Relaxed structures: P63/mmc PtSn(10-11) on P-4m2 InGaSb2(001) [zincblende (100)]

3 cells of PtSn(10-11) on 4 of InGaSb2(001), with [01-1-1] along [010]; the film is strained by +1.5% and −3.8% in the plane and +1.5% along its normal. The learned potential PET-MAD placed the film on the substrate, for up to three pairs of terminations. DFT then relaxed up to 6 Å on each side of the interface, with the rest of the substrate held and the rest of the film rigid, and the same atoms of each slab alone.

The interface (16 Ga, 16 In, 24 Pt, 32 Sb and 24 Sn atoms), relaxed in r2SCAN+rVV10:
112
Lattice="0 8.8893 0 -8.8893 0 0 0 0 48" pbc="T T F"
Ga -6.665 2.224 6.544
Ga -2.22 6.669 6.544
Sb -2.221 0.282 6.556
Sb -2.216 4.168 6.551
Sb -6.666 4.727 6.556
Sb -6.661 8.612 6.551
In -8.887 0.003 8.337
In -4.445 0.004 8.341
In -4.442 4.448 8.337
In 0 4.449 8.341
Sb -8.884 2.225 10.072
Sb -4.45 2.226 10.072
Sb -4.439 6.67 10.072
Sb -0.005 6.671 10.072
Ga -6.667 2.222 11.54
Ga -2.222 2.222 11.54
Ga -6.667 6.667 11.54
Ga -2.222 6.667 11.54
Sb -6.667 0 13.027
Sb -2.222 0 13.027
Sb -6.667 4.445 13.027
Sb -2.222 4.445 13.027
In -4.445 0 14.734
In 0 0 14.734
In -4.445 4.445 14.734
In 0 4.445 14.734
Sb -4.445 2.222 16.442
Sb 0 2.222 16.442
Sb -4.445 6.667 16.442
Sb 0 6.667 16.442
Ga -6.667 2.222 17.928
Ga -2.222 2.222 17.928
Ga -6.667 6.667 17.928
Ga -2.222 6.667 17.928
Sb -6.667 0 19.415
Sb -2.222 0 19.415
Sb -6.667 4.445 19.415
Sb -2.222 4.445 19.415
In -4.445 0 21.122
In 0 0 21.122
In -4.445 4.445 21.122
In 0 4.445 21.122
Sb -4.445 2.222 22.83
Sb 0 2.222 22.83
Sb -4.445 6.667 22.83
Sb 0 6.667 22.83
Ga -6.667 2.222 24.316
Ga -2.222 2.222 24.316
Ga -6.667 6.667 24.316
Ga -2.222 6.667 24.316
Sb -6.826 4.487 25.758
Sb -2.27 4.461 25.821
Sb -6.296 8.831 25.842
Sb -2.247 8.875 25.793
In -8.727 0.038 27.177
In -4.598 4.528 27.392
In -0.094 4.717 27.599
In -4.077 8.561 27.943
Sb -8.358 2.272 28.945
Sb -4.394 2.256 29.013
Sb -0.848 6.968 29.246
Sb -5.35 6.395 29.439
Ga -7.323 8.318 29.917
Ga -1.91 2.593 29.961
Pt -3.13 7.544 30.508
Pt -0.497 4.728 30.624
Pt -6.352 1.705 30.674
Sn -1.674 0.325 32.028
Sn -4.674 3.305 32.108
Pt -4.953 6.028 32.099
Sn -7.709 6.187 32.131
Pt -7.796 0.031 32.302
Sn -5.067 8.739 32.338
Pt -1.926 3.091 32.351
Sn -2.276 5.752 32.442
Sn -8.161 2.728 32.507
Pt -3.484 1.456 33.77
Pt -6.472 4.44 33.774
Pt -0.604 7.433 33.778
Sn -4.809 6.125 34.966
Sn -7.793 0.196 35.055
Sn -1.862 3.138 35.105
Pt -2.138 5.81 35.246
Pt -5.119 8.788 35.227
Pt -8.048 2.892 35.3
Sn -5.361 2.581 35.461
Sn -8.34 5.567 35.462
Sn -2.428 8.509 35.469
Pt -0.761 1.293 36.753
Pt -3.724 4.256 36.753
Pt -6.687 7.219 36.753
Sn -8.003 2.936 38.05
Sn -2.077 5.899 38.05
Sn -5.04 8.863 38.05
Pt -5.316 2.659 38.23
Pt -8.279 5.622 38.23
Pt -2.353 8.585 38.23
Sn -2.614 2.399 38.472
Sn -5.577 5.362 38.472
Sn -8.54 8.325 38.472
Pt -6.869 1.11 39.817
Pt -0.943 4.074 39.817
Pt -3.906 7.037 39.817
Sn -5.209 2.761 41.06
Sn -8.172 5.724 41.06
Sn -2.246 8.687 41.06
Pt -2.621 2.383 41.165
Pt -5.584 5.346 41.165
Pt -8.547 8.309 41.165
Sn -8.774 2.163 41.48
Sn -2.848 5.126 41.48
Sn -5.811 8.089 41.48

The strained slab of P63/mmc PtSn(10-11) alone (24 Pt and 24 Sn atoms), relaxed in r2SCAN+rVV10:
48
Lattice="0 8.8893 0 -8.8893 0 0 0 0 24" pbc="T T F"
Pt -6.204 1.76 6.78
Pt -0.278 4.723 6.78
Pt -3.241 7.687 6.78
Sn -1.606 0.433 7.851
Sn -4.569 3.396 7.851
Sn -7.532 6.359 7.851
Pt -7.841 0.124 8.089
Pt -1.915 3.087 8.089
Pt -4.878 6.05 8.089
Sn -8.112 2.816 8.236
Sn -2.186 5.779 8.236
Sn -5.149 8.742 8.236
Pt -3.497 1.506 9.579
Pt -6.46 4.469 9.58
Pt -0.534 7.432 9.579
Sn -7.772 0.193 10.85
Sn -1.846 3.156 10.85
Sn -4.809 6.12 10.849
Pt -8.062 2.867 11.017
Pt -2.136 5.83 11.017
Pt -5.099 8.793 11.017
Sn -5.381 2.584 11.248
Sn -8.345 5.547 11.248
Sn -2.418 8.51 11.248
Pt -0.752 1.288 12.537
Pt -3.716 4.251 12.537
Pt -6.679 7.214 12.537
Sn -7.995 2.931 13.834
Sn -2.069 5.894 13.834
Sn -5.032 8.857 13.834
Pt -5.308 2.654 14.014
Pt -8.271 5.617 14.014
Pt -2.345 8.58 14.014
Sn -2.606 2.394 14.256
Sn -5.569 5.357 14.256
Sn -8.532 8.32 14.256
Pt -6.861 1.105 15.601
Pt -0.935 4.068 15.601
Pt -3.898 7.031 15.601
Sn -5.201 2.756 16.844
Sn -8.164 5.719 16.844
Sn -2.238 8.682 16.844
Pt -2.613 2.377 16.949
Pt -5.576 5.34 16.949
Pt -8.539 8.304 16.949
Sn -8.766 2.157 17.264
Sn -2.84 5.12 17.264
Sn -5.803 8.083 17.264

The interface (16 Ga, 16 In, 24 Pt, 32 Sb and 24 Sn atoms), relaxed in r2SCAN+rVV10:
112
Lattice="0 8.8893 0 -8.8893 0 0 0 0 48" pbc="T T F"
In -0.002 0.01 6.596
In -4.447 4.455 6.596
Sb -4.446 1.781 6.745
Sb -0.004 2.684 6.747
Sb -0.002 6.226 6.745
Sb -4.448 7.129 6.747
Ga -6.671 2.226 8.29
Ga -2.228 2.229 8.291
Ga -6.673 6.673 8.291
Ga -2.226 6.671 8.29
Sb -6.689 0.006 9.819
Sb -2.2 0.004 9.818
Sb -6.644 4.449 9.818
Sb -2.244 4.451 9.819
In -4.445 0 11.517
In 0 0 11.517
In -4.445 4.445 11.517
In 0 4.445 11.517
Sb -4.445 2.222 13.224
Sb 0 2.222 13.224
Sb -4.445 6.667 13.224
Sb 0 6.667 13.224
Ga -6.667 2.222 14.711
Ga -2.222 2.222 14.711
Ga -6.667 6.667 14.711
Ga -2.222 6.667 14.711
Sb -6.667 0 16.197
Sb -2.222 0 16.197
Sb -6.667 4.445 16.197
Sb -2.222 4.445 16.197
In -4.445 0 17.905
In 0 0 17.905
In -4.445 4.445 17.905
In 0 4.445 17.905
Sb -4.445 2.222 19.612
Sb 0 2.222 19.612
Sb -4.445 6.667 19.612
Sb 0 6.667 19.612
Ga -6.667 2.222 21.099
Ga -2.222 2.222 21.099
Ga -6.667 6.667 21.099
Ga -2.222 6.667 21.099
Sb -6.667 0 22.585
Sb -2.222 0 22.585
Sb -6.667 4.445 22.585
Sb -2.222 4.445 22.585
In -4.445 0 24.293
In 0 0 24.293
In -4.445 4.445 24.293
In 0 4.445 24.293
Sb -8.817 2.221 25.959
Sb -4.42 2.202 25.997
Sb -4.562 6.711 26.03
Sb -0.031 6.656 26.034
Ga -2.135 1.984 27.406
Ga -2.306 6.631 27.447
Ga -6.649 2.374 27.523
Ga -6.757 6.885 27.637
Sb -2.085 4.295 28.758
Sb -5.537 4.595 28.852
Sb -7.345 0.151 29.15
Sb -2.389 8.754 29.082
In -8.342 4.402 29.705
In -4.748 1.356 29.764
Pt -6.716 6.625 30.298
Pt -0.481 0.703 30.704
Pt -3.76 3.774 30.694
Sn -2.038 5.358 32.039
Sn -5.139 8.143 32.024
Pt -2.378 8.071 32.039
Sn -7.887 2.375 32.096
Sn -2.463 1.881 32.35
Pt -5.162 2.06 32.329
Pt -8.188 5.128 32.263
Sn -8.534 7.727 32.428
Sn -5.562 4.752 32.488
Pt -6.837 0.51 33.744
Pt -0.871 3.518 33.749
Pt -3.847 6.461 33.707
Sn -2.194 8.143 34.925
Sn -5.169 2.2 35.043
Sn -8.118 5.172 35.047
Pt -2.479 1.92 35.197
Pt -8.416 7.837 35.228
Pt -5.425 4.907 35.252
Sn -8.681 1.643 35.425
Sn -2.745 4.608 35.431
Sn -5.716 7.573 35.434
Pt -4.062 0.349 36.719
Pt -7.026 3.312 36.719
Pt -1.099 6.275 36.719
Sn -2.416 1.992 38.016
Sn -5.379 4.955 38.016
Sn -8.342 7.918 38.016
Pt -8.618 1.715 38.196
Pt -2.691 4.678 38.196
Pt -5.655 7.641 38.196
Sn -5.915 1.455 38.437
Sn -8.879 4.418 38.437
Sn -2.952 7.381 38.437
Pt -1.281 0.166 39.782
Pt -4.244 3.129 39.782
Pt -7.207 6.092 39.782
Sn -8.511 1.817 41.026
Sn -2.585 4.78 41.026
Sn -5.548 7.743 41.026
Pt -5.923 1.439 41.13
Pt -8.886 4.402 41.13
Pt -2.96 7.365 41.13
Sn -3.187 1.218 41.445
Sn -6.15 4.181 41.445
Sn -0.224 7.144 41.445

The interface (16 Ga, 16 In, 24 Pt, 32 Sb and 24 Sn atoms), relaxed in r2SCAN+rVV10:
112
Lattice="0 8.8893 0 -8.8893 0 0 0 0 50.4" pbc="T T F"
Sb -2.221 0.282 7.322
Ga -6.665 2.224 7.31
Sb -2.216 4.168 7.318
Sb -6.666 4.727 7.322
Ga -2.22 6.669 7.31
Sb -6.661 8.612 7.318
In -8.887 0.003 9.104
In -4.445 0.004 9.107
In -4.442 4.448 9.104
In 0 4.449 9.107
Sb -8.884 2.225 10.838
Sb -4.45 2.226 10.839
Sb -4.439 6.67 10.838
Sb -0.005 6.671 10.839
Ga -6.667 2.222 12.306
Ga -2.222 2.222 12.306
Ga -6.667 6.667 12.306
Ga -2.222 6.667 12.306
Sb -6.667 0 13.793
Sb -2.222 0 13.793
Sb -6.667 4.445 13.793
Sb -2.222 4.445 13.793
In -4.445 0 15.5
In 0 0 15.5
In -4.445 4.445 15.5
In 0 4.445 15.5
Sb -4.445 2.222 17.208
Sb 0 2.222 17.208
Sb -4.445 6.667 17.208
Sb 0 6.667 17.208
Ga -6.667 2.222 18.694
Ga -2.222 2.222 18.694
Ga -6.667 6.667 18.694
Ga -2.222 6.667 18.694
Sb -6.667 0 20.181
Sb -2.222 0 20.181
Sb -6.667 4.445 20.181
Sb -2.222 4.445 20.181
In -4.445 0 21.889
In 0 0 21.889
In -4.445 4.445 21.889
In 0 4.445 21.889
Sb -4.445 2.222 23.596
Sb 0 2.222 23.596
Sb -4.445 6.667 23.596
Sb 0 6.667 23.596
Ga -6.667 2.222 25.083
Ga -2.222 2.222 25.083
Ga -6.667 6.667 25.083
Ga -2.222 6.667 25.083
Sb -2.221 0.004 26.528
Sb -6.65 8.877 26.549
Sb -2.136 4.423 26.585
Sb -6.712 4.461 26.608
In 0 0.002 28.212
In -4.403 4.381 28.216
In -4.423 8.819 28.235
In -8.887 4.43 28.465
Sb -4.591 2.148 29.931
Sb -4.32 6.625 29.947
Sb -8.714 2.068 30.083
Sb -0.277 6.822 30.099
Ga -6.72 5.979 30.746
Ga -2.253 2.916 31.04
Sn -6.812 1.97 32.477
Pt -3.999 1.713 32.587
Sn -1.024 4.756 32.604
Sn -3.767 7.854 32.562
Pt -1.085 7.466 32.658
Pt -7.085 4.663 32.787
Sn -1.359 1.143 33.114
Sn -4.5 4.31 33.137
Sn -7.428 7.296 33.188
Pt -5.686 0.102 34.145
Pt -8.653 2.983 34.246
Pt -2.781 5.989 34.26
Sn -3.993 1.73 35.472
Sn -1.054 7.623 35.525
Sn -6.999 4.66 35.593
Pt -1.315 1.44 35.847
Pt -4.296 4.423 35.857
Pt -7.234 7.402 35.851
Sn -7.508 1.182 35.98
Sn -1.602 4.138 35.974
Sn -4.577 7.13 35.982
Pt -5.843 2.805 37.304
Pt -8.818 5.79 37.303
Pt -2.906 8.754 37.291
Sn -1.234 1.519 38.6
Sn -4.197 4.482 38.6
Sn -7.16 7.446 38.6
Pt -7.441 1.237 38.797
Pt -1.515 4.2 38.797
Pt -4.478 7.163 38.797
Sn -4.756 0.96 39.008
Sn -7.719 3.923 39.008
Sn -1.793 6.886 39.008
Pt -3.1 2.622 40.301
Pt -6.063 5.585 40.301
Pt -0.137 8.548 40.301
Sn -7.38 1.296 41.629
Sn -1.454 4.259 41.629
Sn -4.417 7.222 41.629
Pt -4.69 1.017 41.745
Pt -7.653 3.98 41.745
Pt -1.727 6.943 41.745
Sn -2.042 0.705 42.113
Sn -5.005 3.668 42.113
Sn -7.968 6.631 42.113
Pt -0.389 2.36 43.115
Pt -3.352 5.323 43.115
Pt -6.316 8.286 43.115

The strained slab of P63/mmc PtSn(10-11) alone (24 Pt and 24 Sn atoms), relaxed in r2SCAN+rVV10:
48
Lattice="0 8.8893 0 -8.8893 0 0 0 0 24" pbc="T T F"
Sn -6.722 1.936 6.743
Sn -0.795 4.899 6.743
Sn -3.759 7.862 6.743
Sn -1.385 1.345 7.131
Pt -3.977 1.715 7.095
Sn -4.348 4.308 7.131
Pt -6.94 4.678 7.095
Sn -7.311 7.271 7.131
Pt -1.014 7.641 7.095
Pt -5.662 0.033 8.413
Pt -8.625 2.996 8.413
Pt -2.699 5.96 8.413
Sn -4.007 1.692 9.773
Sn -6.97 4.655 9.773
Sn -1.044 7.618 9.773
Pt -1.306 1.429 9.964
Pt -4.269 4.392 9.964
Pt -7.232 7.355 9.964
Sn -7.512 1.148 10.144
Sn -1.586 4.111 10.144
Sn -4.549 7.074 10.144
Pt -5.851 2.813 11.48
Pt -8.814 5.776 11.48
Pt -2.888 8.739 11.48
Sn -1.235 1.503 12.754
Sn -4.198 4.466 12.754
Sn -7.161 7.429 12.754
Pt -7.442 1.221 12.951
Pt -1.516 4.184 12.951
Pt -4.479 7.147 12.951
Sn -4.757 0.943 13.162
Sn -7.72 3.906 13.162
Sn -1.794 6.869 13.162
Pt -3.101 2.606 14.455
Pt -6.064 5.569 14.455
Pt -0.138 8.532 14.455
Sn -7.381 1.28 15.783
Sn -1.455 4.243 15.783
Sn -4.418 7.206 15.783
Pt -4.691 1 15.899
Pt -7.654 3.963 15.899
Pt -1.728 6.926 15.899
Sn -2.043 0.689 16.267
Sn -5.006 3.652 16.267
Sn -7.969 6.615 16.267
Pt -0.391 2.344 17.269
Pt -3.354 5.307 17.269
Pt -6.317 8.27 17.269
